Relaxed point defects in HfCo2 (Fd-3m)

Each is one defect in a periodic cell, named by the atoms that it adds and removes. Nearby atoms may have rearranged, and its site needn't be the most stable one. Unless it was free, the lattice is the bulk crystal's, which may come from another functional.

One interstitial H atom (Co32HHf16, net moment 32.7 μB), relaxed in r2SCAN with the lattice free:
49
Lattice="0 -6.8999 -6.8999 0.0012 -6.8969 6.8969 -6.9029 0.0021 6.8978" pbc="T T T"
Hf -2.59 -6.044 -2.598
Hf -0.86 -7.76 -0.882
Co -1.726 -12.058 -0.005
Co -0.003 -10.348 -0.018
Co -3.449 -6.896 -0.019
Co -1.721 -5.173 -0.018
Hf -2.592 -9.48 0.839
Hf -2.579 -2.59 0.849
Hf -6.032 -6.02 0.857
Co -0.003 -8.624 1.707
Co -1.723 -6.895 1.708
Co -3.446 -5.164 1.701
Hf -0.873 -11.209 2.568
Hf -4.311 -7.752 2.566
Hf -0.838 -4.293 2.552
Co -3.449 -10.355 3.428
Co -1.726 -8.637 3.416
Co -6.902 -6.894 3.428
Co -5.172 -5.173 3.431
Co -3.446 -3.442 3.423
Co -1.721 -1.723 3.431
Hf -2.567 -5.99 4.249
Hf -6.037 -9.489 4.292
Hf -6.032 -2.598 4.278
Co -3.492 -8.678 5.137
Co -1.717 -10.353 5.153
Co -5.206 -6.899 5.157
Co -6.902 -5.17 5.153
Co -1.723 -3.45 5.154
Co -3.449 -1.723 5.155
H -2.681 -7.386 5.644
Hf -4.313 -11.206 6.018
Hf -0.778 -7.764 6.023
Hf -4.311 -4.308 6.01
Co -5.192 -8.627 6.886
Co -3.492 -6.879 6.936
Co -6.893 -3.449 6.878
Co -5.167 -1.726 6.885
Hf -6.037 -6.034 7.748
Co -5.177 -10.346 8.604
Co -1.717 -6.895 8.611
Co -3.449 -5.17 8.614
Co -5.169 -3.446 8.605
Co -6.893 -1.72 8.607
Hf -4.313 -7.759 9.465
Co -6.901 -6.897 10.326
Co -5.177 -5.175 10.333
Co -5.176 -6.896 12.054
Co -6.901 -5.168 12.056
